Relaxed structures from a DFT study of MoF2 adsorbed on Mo(110) precovered with 3.6 F per nm²

They can include metastable forms and reference structures, such as a clean host or a free molecule. Learned potentials proposed many of the starting structures, and made any amorphous part.

A slab (F6Mo65), relaxed in rev-vdW-DF2 with the first 32 atoms held:
71
Lattice="10.9074 0 0 -3.6358 10.2836 0 0 0 22.5" pbc="T T F"
Mo 0 0 6
Mo 2.727 0 6
Mo 5.454 0 6
Mo 8.181 0 6
Mo -0.909 2.571 6
Mo 1.818 2.571 6
Mo 4.545 2.571 6
Mo 7.272 2.571 6
Mo -1.818 5.142 6
Mo 0.909 5.142 6
Mo 3.636 5.142 6
Mo 6.363 5.142 6
Mo -2.727 7.713 6
Mo 0 7.713 6
Mo 2.727 7.713 6
Mo 5.454 7.713 6
Mo 0.909 1.285 8.226
Mo 3.636 1.285 8.226
Mo 6.363 1.285 8.226
Mo 9.089 1.285 8.226
Mo 0 3.856 8.226
Mo 2.727 3.856 8.226
Mo 5.454 3.856 8.226
Mo 8.181 3.856 8.226
Mo -0.909 6.427 8.226
Mo 1.818 6.427 8.226
Mo 4.545 6.427 8.226
Mo 7.272 6.427 8.226
Mo -1.818 8.998 8.226
Mo 0.909 8.998 8.226
Mo 3.636 8.998 8.226
Mo 6.363 8.998 8.226
Mo 3.666 5.165 10.43
Mo 7.26 10.248 10.43
Mo 2.722 0.005 10.461
Mo -0.887 2.55 10.474
Mo 1.826 2.565 10.452
Mo 4.538 2.574 10.46
Mo 7.274 2.559 10.467
Mo -1.806 5.134 10.459
Mo 0.936 5.129 10.474
Mo 6.373 5.131 10.474
Mo -2.713 7.706 10.474
Mo 0.012 7.715 10.468
Mo 2.729 7.711 10.472
Mo 5.472 7.7 10.484
Mo 1.821 10.282 10.495
Mo 4.548 10.282 10.472
Mo 9.122 1.228 12.636
Mo 0.902 1.267 12.602
Mo 6.284 1.382 12.62
Mo 5.537 3.816 12.638
Mo 2.743 3.869 12.603
Mo 8.25 3.851 12.569
Mo -0.881 6.363 12.569
Mo 1.883 6.416 12.636
Mo 4.51 6.451 12.594
Mo -1.752 8.933 12.638
Mo 0.792 9.04 12.62
Mo 6.329 9.024 12.594
Mo 3.705 1.237 12.745
Mo -0.03 3.878 12.721
Mo 7.379 6.351 12.702
Mo 3.765 8.906 12.698
F 7.442 0.423 14.118
F 5.74 5.621 14.122
F 7.522 8.141 14.122
F 2.082 8.27 14.118
Mo 1.821 2.568 14.494
F 3.417 1.44 14.917
F 0.224 3.698 14.909

A slab (F6Mo65), relaxed in rev-vdW-DF2 with the first 32 atoms held:
71
Lattice="10.9074 0 0 -3.6358 10.2836 0 0 0 22.5" pbc="T T F"
Mo 0 0 6
Mo 2.727 0 6
Mo 5.454 0 6
Mo 8.181 0 6
Mo -0.909 2.571 6
Mo 1.818 2.571 6
Mo 4.545 2.571 6
Mo 7.272 2.571 6
Mo -1.818 5.142 6
Mo 0.909 5.142 6
Mo 3.636 5.142 6
Mo 6.363 5.142 6
Mo -2.727 7.713 6
Mo 0 7.713 6
Mo 2.727 7.713 6
Mo 5.454 7.713 6
Mo 0.909 1.285 8.226
Mo 3.636 1.285 8.226
Mo 6.363 1.285 8.226
Mo 9.089 1.285 8.226
Mo 0 3.856 8.226
Mo 2.727 3.856 8.226
Mo 5.454 3.856 8.226
Mo 8.181 3.856 8.226
Mo -0.909 6.427 8.226
Mo 1.818 6.427 8.226
Mo 4.545 6.427 8.226
Mo 7.272 6.427 8.226
Mo -1.818 8.998 8.226
Mo 0.909 8.998 8.226
Mo 3.636 8.998 8.226
Mo 6.363 8.998 8.226
Mo 1.815 2.577 10.447
Mo 6.359 5.137 10.443
Mo 3.647 5.176 10.423
Mo 7.25 10.266 10.404
Mo 2.704 0.02 10.468
Mo 5.429 0.011 10.454
Mo 8.169 0.009 10.481
Mo 4.533 2.577 10.473
Mo 7.268 2.571 10.476
Mo 9.994 2.569 10.489
Mo 0.909 5.138 10.454
Mo 9.086 5.145 10.474
Mo -0.014 7.709 10.46
Mo 2.723 7.717 10.478
Mo 5.451 7.709 10.504
Mo 8.167 7.717 10.493
Mo 9.144 1.216 12.634
Mo 0.894 1.257 12.607
Mo 6.33 1.308 12.64
Mo 2.72 3.88 12.603
Mo 5.386 3.905 12.596
Mo 8.085 3.889 12.622
Mo -0.808 6.396 12.623
Mo 1.761 6.504 12.624
Mo -1.838 9.012 12.614
Mo 3.485 9.032 12.613
Mo 0.85 9.063 12.59
Mo 6.287 9.108 12.62
Mo 3.712 1.266 12.731
Mo -0.042 3.925 12.696
Mo 7.288 6.343 12.665
Mo 4.594 6.363 12.652
F 7.924 2.117 14.125
F 3.336 7.243 14.12
F -2.074 7.274 14.101
F 6.099 7.443 14.089
Mo 1.775 2.578 14.488
F 3.393 1.481 14.911
F 0.149 3.682 14.88

A slab (F6Mo65), relaxed in rev-vdW-DF2 with the first 32 atoms held:
71
Lattice="10.9074 0 0 -3.6358 10.2836 0 0 0 22.5" pbc="T T F"
Mo 0 0 6
Mo 2.727 0 6
Mo 5.454 0 6
Mo 8.181 0 6
Mo -0.909 2.571 6
Mo 1.818 2.571 6
Mo 4.545 2.571 6
Mo 7.272 2.571 6
Mo -1.818 5.142 6
Mo 0.909 5.142 6
Mo 3.636 5.142 6
Mo 6.363 5.142 6
Mo -2.727 7.713 6
Mo 0 7.713 6
Mo 2.727 7.713 6
Mo 5.454 7.713 6
Mo 0.909 1.285 8.226
Mo 3.636 1.285 8.226
Mo 6.363 1.285 8.226
Mo 9.089 1.285 8.226
Mo 0 3.856 8.226
Mo 2.727 3.856 8.226
Mo 5.454 3.856 8.226
Mo 8.181 3.856 8.226
Mo -0.909 6.427 8.226
Mo 1.818 6.427 8.226
Mo 4.545 6.427 8.226
Mo 7.272 6.427 8.226
Mo -1.818 8.998 8.226
Mo 0.909 8.998 8.226
Mo 3.636 8.998 8.226
Mo 6.363 8.998 8.226
Mo 1.817 2.57 10.441
Mo 3.667 5.176 10.434
Mo 7.256 10.241 10.422
Mo 5.437 0.019 10.491
Mo 8.159 0.011 10.471
Mo 4.54 2.575 10.459
Mo 7.263 2.575 10.483
Mo 9.997 2.566 10.485
Mo -1.806 5.138 10.45
Mo 0.915 5.144 10.461
Mo 6.382 5.13 10.487
Mo -2.716 7.703 10.484
Mo -0.003 7.723 10.46
Mo 2.716 7.729 10.461
Mo 5.474 7.697 10.483
Mo -0.913 10.278 10.474
Mo 9.163 1.208 12.62
Mo 0.898 1.269 12.596
Mo 5.446 3.849 12.632
Mo 2.729 3.86 12.603
Mo -0.877 6.377 12.602
Mo 1.831 6.424 12.593
Mo 4.422 6.494 12.621
Mo -1.752 8.935 12.643
Mo 3.725 8.922 12.642
Mo 0.828 9.026 12.627
Mo 6.269 9.081 12.621
Mo 3.627 1.314 12.708
Mo 6.238 1.376 12.662
Mo -0.026 3.912 12.701
Mo 8.195 3.861 12.651
Mo 7.388 6.305 12.68
F 8.002 2.165 14.123
F 5.683 5.627 14.104
F 7.509 8.17 14.088
F 2.489 9.854 14.095
Mo 1.78 2.562 14.504
F 3.391 1.45 14.918
F 0.162 3.674 14.895

A slab (F6Mo65), relaxed in rev-vdW-DF2 with the first 32 atoms held:
71
Lattice="10.9074 0 0 -3.6358 10.2836 0 0 0 22.5" pbc="T T F"
Mo 0 0 6
Mo 2.727 0 6
Mo 5.454 0 6
Mo 8.181 0 6
Mo -0.909 2.571 6
Mo 1.818 2.571 6
Mo 4.545 2.571 6
Mo 7.272 2.571 6
Mo -1.818 5.142 6
Mo 0.909 5.142 6
Mo 3.636 5.142 6
Mo 6.363 5.142 6
Mo -2.727 7.713 6
Mo 0 7.713 6
Mo 2.727 7.713 6
Mo 5.454 7.713 6
Mo 0.909 1.285 8.226
Mo 3.636 1.285 8.226
Mo 6.363 1.285 8.226
Mo 9.089 1.285 8.226
Mo 0 3.856 8.226
Mo 2.727 3.856 8.226
Mo 5.454 3.856 8.226
Mo 8.181 3.856 8.226
Mo -0.909 6.427 8.226
Mo 1.818 6.427 8.226
Mo 4.545 6.427 8.226
Mo 7.272 6.427 8.226
Mo -1.818 8.998 8.226
Mo 0.909 8.998 8.226
Mo 3.636 8.998 8.226
Mo 6.363 8.998 8.226
Mo 4.544 2.574 10.438
Mo 6.379 5.175 10.409
Mo 0.005 7.703 10.44
Mo -0.939 10.255 10.435
Mo 5.45 0.002 10.459
Mo 8.165 0.007 10.459
Mo 10.885 0.012 10.481
Mo -0.905 2.574 10.472
Mo 1.82 2.572 10.458
Mo 7.275 2.576 10.489
Mo -1.81 5.134 10.457
Mo 0.917 5.132 10.476
Mo 3.636 5.145 10.491
Mo 2.725 7.707 10.478
Mo 5.437 7.721 10.506
Mo 8.159 7.723 10.489
Mo 0.908 1.276 12.626
Mo 3.629 1.307 12.603
Mo 0.067 3.787 12.622
Mo 5.454 3.88 12.593
Mo 8.118 3.95 12.626
Mo 4.572 6.396 12.643
Mo 7.338 6.358 12.6
Mo -0.896 6.475 12.589
Mo 1.786 6.494 12.62
Mo -1.724 8.949 12.608
Mo 0.835 9.034 12.603
Mo 3.545 9.057 12.632
Mo 6.4 1.204 12.712
Mo 9.099 1.286 12.657
Mo 2.639 3.866 12.706
Mo 6.262 9.148 12.682
F 9.267 2.994 14.137
F 3.351 7.281 14.14
F 6.176 7.373 14.081
F -2.942 9.808 14.124
Mo 4.567 2.615 14.491
F 6.183 1.494 14.892
F 2.969 3.755 14.893

A slab (F4Mo64), relaxed in rev-vdW-DF2 with the first 32 atoms held:
68
Lattice="10.9074 0 0 -3.6358 10.2836 0 0 0 22.5" pbc="T T F"
Mo 0 0 6
Mo 2.727 0 6
Mo 5.454 0 6
Mo 8.181 0 6
Mo -0.909 2.571 6
Mo 1.818 2.571 6
Mo 4.545 2.571 6
Mo 7.272 2.571 6
Mo -1.818 5.142 6
Mo 0.909 5.142 6
Mo 3.636 5.142 6
Mo 6.363 5.142 6
Mo -2.727 7.713 6
Mo 0 7.713 6
Mo 2.727 7.713 6
Mo 5.454 7.713 6
Mo 0.909 1.285 8.226
Mo 3.636 1.285 8.226
Mo 6.363 1.285 8.226
Mo 9.089 1.285 8.226
Mo 0 3.856 8.226
Mo 2.727 3.856 8.226
Mo 5.454 3.856 8.226
Mo 8.181 3.856 8.226
Mo -0.909 6.427 8.226
Mo 1.818 6.427 8.226
Mo 4.545 6.427 8.226
Mo 7.272 6.427 8.226
Mo -1.818 8.998 8.226
Mo 0.909 8.998 8.226
Mo 3.636 8.998 8.226
Mo 6.363 8.998 8.226
Mo 4.539 2.571 10.443
Mo -1.812 5.142 10.444
Mo 5.442 0.011 10.482
Mo 8.16 0.013 10.473
Mo 1.819 2.564 10.452
Mo 7.257 2.577 10.485
Mo 9.986 2.566 10.464
Mo 0.908 5.149 10.452
Mo 3.649 5.147 10.464
Mo 6.378 5.135 10.485
Mo -2.715 7.703 10.482
Mo -0.001 7.721 10.464
Mo 2.72 7.73 10.456
Mo 5.474 7.699 10.472
Mo -3.629 10.267 10.456
Mo -0.908 10.276 10.464
Mo 9.203 1.21 12.627
Mo 0.883 1.318 12.584
Mo 3.612 1.337 12.604
Mo 2.707 3.848 12.582
Mo 5.429 3.844 12.636
Mo 0.02 3.865 12.582
Mo 8.21 3.87 12.637
Mo -0.886 6.376 12.602
Mo 1.843 6.393 12.585
Mo 4.431 6.503 12.627
Mo 3.729 8.924 12.63
Mo -1.737 8.968 12.633
Mo 0.826 9.028 12.633
Mo 6.268 9.071 12.629
Mo 6.228 1.403 12.664
Mo 7.405 6.311 12.666
F 7.946 2.1 14.095
F 5.686 5.609 14.094
F 7.51 8.157 14.082
F 2.483 9.83 14.082
